Relaxed structures: P-3m1 Sm2O2S(0001) on I41/amd HfSiO4(100)

6 cells of Sm2O2S(0001) on 2 of HfSiO4(100), with [1-100] along [010]; the film is strained by +2.1% and −2.7% in the plane and +0.3% along its normal. The learned potential PET-MAD placed the film on the substrate, for up to three pairs of terminations. DFT then relaxed up to 6 Å on each side of the interface, with the rest of the substrate held and the rest of the film rigid, and the same atoms of each slab alone.

The interface (24 Hf, 132 O, 18 S, 24 Si and 36 Sm atoms), relaxed in r2SCAN+rVV10:
234
Lattice="0 6.557 0 -11.925 0 0 0 0 51.2" pbc="T T F"
O -6.214 0.001 6.588
O -0.252 0.001 6.588
O -7.203 3.277 6.588
O -1.241 3.277 6.588
O -8.563 1.182 7.642
O -2.6 1.182 7.642
O -10.816 2.094 7.64
O -4.853 2.094 7.64
Si -5.999 3.277 7.645
Si -0.037 3.277 7.645
O -10.817 4.462 7.639
O -4.854 4.462 7.639
O -8.564 5.371 7.64
O -2.601 5.371 7.64
Si -7.418 6.555 7.645
Si -1.455 6.555 7.645
Hf -8.875 3.277 7.822
Hf -2.912 3.277 7.822
Hf -10.506 6.556 7.822
Hf -4.543 6.556 7.822
O -6.978 3.279 8.994
O -1.015 3.279 8.994
O -6.438 6.555 8.994
O -0.475 6.555 8.994
O -9.338 3.279 9.841
O -3.375 3.279 9.841
O -10.043 6.555 9.842
O -4.08 6.555 9.842
Hf -5.984 0 11.045
Hf -0.022 0 11.045
Hf -7.432 3.279 11.045
Hf -1.469 3.279 11.045
O -7.882 1.214 11.057
O -1.919 1.214 11.057
O -11.498 2.063 11.057
O -5.535 2.063 11.057
Si -10.425 3.277 11.054
Si -4.463 3.277 11.054
O -11.497 4.492 11.058
O -5.534 4.492 11.058
O -7.881 5.342 11.057
O -1.919 5.342 11.057
Si -8.953 6.556 11.053
Si -2.991 6.556 11.053
O -10.021 0 12.269
O -4.058 0 12.269
O -9.358 3.279 12.269
O -3.395 3.279 12.269
O -6.376 0 13.121
O -0.414 0 13.121
O -7.039 3.279 13.121
O -1.077 3.279 13.121
Hf -10.434 0 14.334
Si -7.453 0 14.334
Hf -4.472 0 14.334
Si -1.491 0 14.334
O -8.53 1.213 14.334
O -2.567 1.213 14.334
O -10.848 2.065 14.334
O -4.886 2.065 14.334
Hf -8.944 3.279 14.334
Si -5.963 3.279 14.334
Hf -2.981 3.279 14.334
Si 0 3.279 14.334
O -10.848 4.492 14.334
O -4.886 4.492 14.334
O -8.53 5.344 14.334
O -2.567 5.344 14.334
O -6.376 0 15.547
O -0.414 0 15.547
O -7.039 3.279 15.547
O -1.077 3.279 15.547
O -10.021 0 16.399
O -4.058 0 16.399
O -9.358 3.279 16.399
O -3.395 3.279 16.399
Si -8.944 0 17.613
Hf -5.963 0 17.613
Si -2.981 0 17.613
Hf 0 0 17.613
O -7.867 1.213 17.613
O -1.904 1.213 17.613
O -11.511 2.065 17.613
O -5.549 2.065 17.613
Si -10.434 3.279 17.613
Hf -7.453 3.279 17.613
Si -4.472 3.279 17.613
Hf -1.491 3.279 17.613
O -11.511 4.492 17.613
O -5.549 4.492 17.613
O -7.867 5.344 17.613
O -1.904 5.344 17.613
O -10.021 0 18.826
O -4.058 0 18.826
O -9.358 3.279 18.826
O -3.395 3.279 18.826
O -6.376 0 19.678
O -0.414 0 19.678
O -7.039 3.279 19.678
O -1.077 3.279 19.678
Hf -10.438 0.002 20.885
Si -7.457 -0.001 20.885
O -8.516 1.225 20.881
O -2.58 1.202 20.888
O -10.837 2.071 20.892
O -4.902 2.058 20.898
Si -11.919 3.275 20.886
Hf -8.942 3.283 20.905
Si -5.966 3.281 20.892
Hf -2.974 3.272 20.876
O -10.849 4.489 20.9
O -4.888 4.492 20.879
O -8.531 5.344 20.865
O -2.567 5.342 20.905
Hf -4.474 6.552 20.911
Si -1.492 6.556 20.895
O -0.427 0.009 22.11
O -7.027 3.305 22.12
O -1.072 3.25 22.088
O -6.412 6.534 22.121
O -9.982 0.017 22.899
O -3.403 3.265 22.911
O -9.315 3.312 23.025
O -4.071 6.545 23.035
O -11.42 2.023 24.126
O -5.599 2.041 24.126
Si -4.486 3.223 24.093
O -11.537 4.494 24.057
O -5.498 4.495 24.141
Si -9 0.016 24.163
O -1.931 1.227 24.15
Si -10.438 3.315 24.19
Hf -7.435 3.283 24.208
Hf -1.464 3.271 24.152
O -1.921 5.318 24.234
Hf -5.981 6.542 24.208
Si -2.983 6.547 24.236
Hf -0.034 6.551 24.198
O -7.927 1.237 24.263
O -7.93 5.34 24.27
O -10.127 6.41 25.326
O -3.525 3.162 25.372
O -3.869 0.033 25.588
O -9.542 3.337 25.555
O -0.799 3.121 26.069
O -0.592 0.272 26.238
O -6.843 3.541 26.208
O -6.365 6.352 26.158
Sm -10.718 1.578 27.03
Sm -8.487 5.097 27.01
Sm -2.498 1.847 27.07
Sm -4.781 4.812 27.081
O -8.737 0.697 27.152
Sm -6.854 1.62 27.429
Sm -0.929 4.927 27.463
O -2.837 3.959 27.609
S -10.738 5.979 29.018
S -0.581 2.647 29.11
S -4.888 2.683 29.067
S -8.78 2.934 29.054
S -6.647 5.917 29.123
S -2.805 6.335 29.06
Sm -2.785 3.848 30.927
Sm -8.741 0.571 30.956
Sm -4.765 0.572 30.978
Sm -0.784 0.572 30.981
Sm -6.76 3.842 30.982
Sm -10.712 3.852 30.973
O -10.723 1.632 31.57
O -6.748 1.632 31.57
O -2.773 1.632 31.57
O -8.736 4.911 31.57
O -4.761 4.911 31.57
O -0.786 4.911 31.57
O -8.736 0.584 33.308
O -4.761 0.584 33.308
O -0.786 0.584 33.308
O -10.723 3.862 33.308
O -6.748 3.862 33.308
O -2.773 3.862 33.308
Sm -10.723 1.655 33.915
Sm -6.748 1.655 33.915
Sm -2.773 1.655 33.915
Sm -8.736 4.934 33.915
Sm -4.761 4.934 33.915
Sm -0.786 4.934 33.915
S -8.736 2.747 35.809
S -4.761 2.747 35.809
S -0.786 2.747 35.809
S -10.723 6.026 35.809
S -6.748 6.026 35.809
S -2.773 6.026 35.809
Sm -8.736 0.561 37.704
Sm -4.761 0.561 37.704
Sm -0.786 0.561 37.704
Sm -10.723 3.84 37.704
Sm -6.748 3.84 37.704
Sm -2.773 3.84 37.704
O -10.723 1.632 38.311
O -6.748 1.632 38.311
O -2.773 1.632 38.311
O -8.736 4.911 38.311
O -4.761 4.911 38.311
O -0.786 4.911 38.311
O -8.736 0.584 40.049
O -4.761 0.584 40.049
O -0.786 0.584 40.049
O -10.723 3.862 40.049
O -6.748 3.862 40.049
O -2.773 3.862 40.049
Sm -10.729 1.653 40.59
Sm -6.754 1.653 40.59
Sm -2.779 1.653 40.59
Sm -8.742 4.932 40.59
Sm -4.767 4.932 40.59
Sm -0.792 4.932 40.59
S -8.737 2.76 42.444
S -4.762 2.76 42.444
S -0.787 2.76 42.444
S -10.724 6.039 42.444
S -6.749 6.039 42.444
S -2.774 6.039 42.444
Sm -8.737 0.584 44.298
Sm -4.762 0.584 44.298
Sm -0.787 0.584 44.298
Sm -10.725 3.862 44.298
Sm -6.749 3.862 44.298
Sm -2.774 3.862 44.298
O -10.723 1.672 44.859
O -6.748 1.672 44.859
O -2.773 1.672 44.859
O -8.736 4.951 44.859
O -4.761 4.951 44.859
O -0.786 4.951 44.859

The strained slab of P-3m1 Sm2O2S(0001) alone (36 O, 18 S and 36 Sm atoms), relaxed in r2SCAN+rVV10:
90
Lattice="0 6.557 0 -11.925 0 0 0 0 32" pbc="T T F"
O -8.733 0.591 6.774
O -4.758 0.59 6.775
O -0.784 0.59 6.774
O -10.72 3.868 6.774
O -6.744 3.868 6.775
O -2.77 3.869 6.775
Sm -10.719 1.671 7.37
Sm -6.745 1.67 7.37
Sm -2.769 1.67 7.37
Sm -8.733 4.949 7.371
Sm -4.758 4.948 7.37
Sm -0.783 4.949 7.37
S -8.734 2.757 9.265
S -4.758 2.757 9.266
S -0.783 2.757 9.265
S -10.721 6.035 9.265
S -6.747 6.035 9.265
S -2.772 6.036 9.266
Sm -8.733 0.57 11.158
Sm -4.758 0.569 11.158
Sm -0.784 0.57 11.158
Sm -10.721 3.848 11.158
Sm -6.746 3.848 11.158
Sm -2.771 3.848 11.158
O -10.721 1.632 11.758
O -6.745 1.632 11.758
O -2.771 1.632 11.758
O -8.733 4.911 11.758
O -4.758 4.911 11.758
O -0.783 4.911 11.758
O -8.733 0.584 13.497
O -4.758 0.584 13.497
O -0.783 0.584 13.497
O -10.72 3.862 13.497
O -6.745 3.862 13.497
O -2.771 3.862 13.497
Sm -10.72 1.655 14.104
Sm -6.745 1.655 14.104
Sm -2.77 1.655 14.104
Sm -8.733 4.933 14.104
Sm -4.758 4.933 14.104
Sm -0.783 4.933 14.104
S -8.733 2.747 15.998
S -4.758 2.747 15.998
S -0.783 2.747 15.998
S -10.72 6.026 15.998
S -6.745 6.026 15.998
S -2.771 6.026 15.998
Sm -8.733 0.561 17.893
Sm -4.758 0.561 17.893
Sm -0.783 0.561 17.893
Sm -10.72 3.84 17.893
Sm -6.745 3.84 17.893
Sm -2.77 3.84 17.893
O -10.721 1.632 18.5
O -6.745 1.632 18.5
O -2.771 1.632 18.5
O -8.733 4.911 18.5
O -4.758 4.911 18.5
O -0.783 4.911 18.5
O -8.733 0.584 20.238
O -4.758 0.584 20.238
O -0.783 0.584 20.238
O -10.72 3.862 20.238
O -6.745 3.862 20.238
O -2.771 3.862 20.238
Sm -10.726 1.653 20.778
Sm -6.751 1.653 20.778
Sm -2.776 1.653 20.778
Sm -8.739 4.932 20.778
Sm -4.764 4.932 20.778
Sm -0.789 4.932 20.778
S -8.734 2.76 22.633
S -4.759 2.76 22.633
S -0.784 2.76 22.633
S -10.722 6.038 22.633
S -6.747 6.038 22.633
S -2.772 6.038 22.633
Sm -8.734 0.583 24.486
Sm -4.759 0.583 24.486
Sm -0.784 0.583 24.486
Sm -10.722 3.862 24.486
Sm -6.747 3.862 24.486
Sm -2.772 3.862 24.486
O -10.72 1.672 25.048
O -6.745 1.672 25.048
O -2.77 1.672 25.048
O -8.733 4.951 25.048
O -4.758 4.951 25.048
O -0.783 4.951 25.048
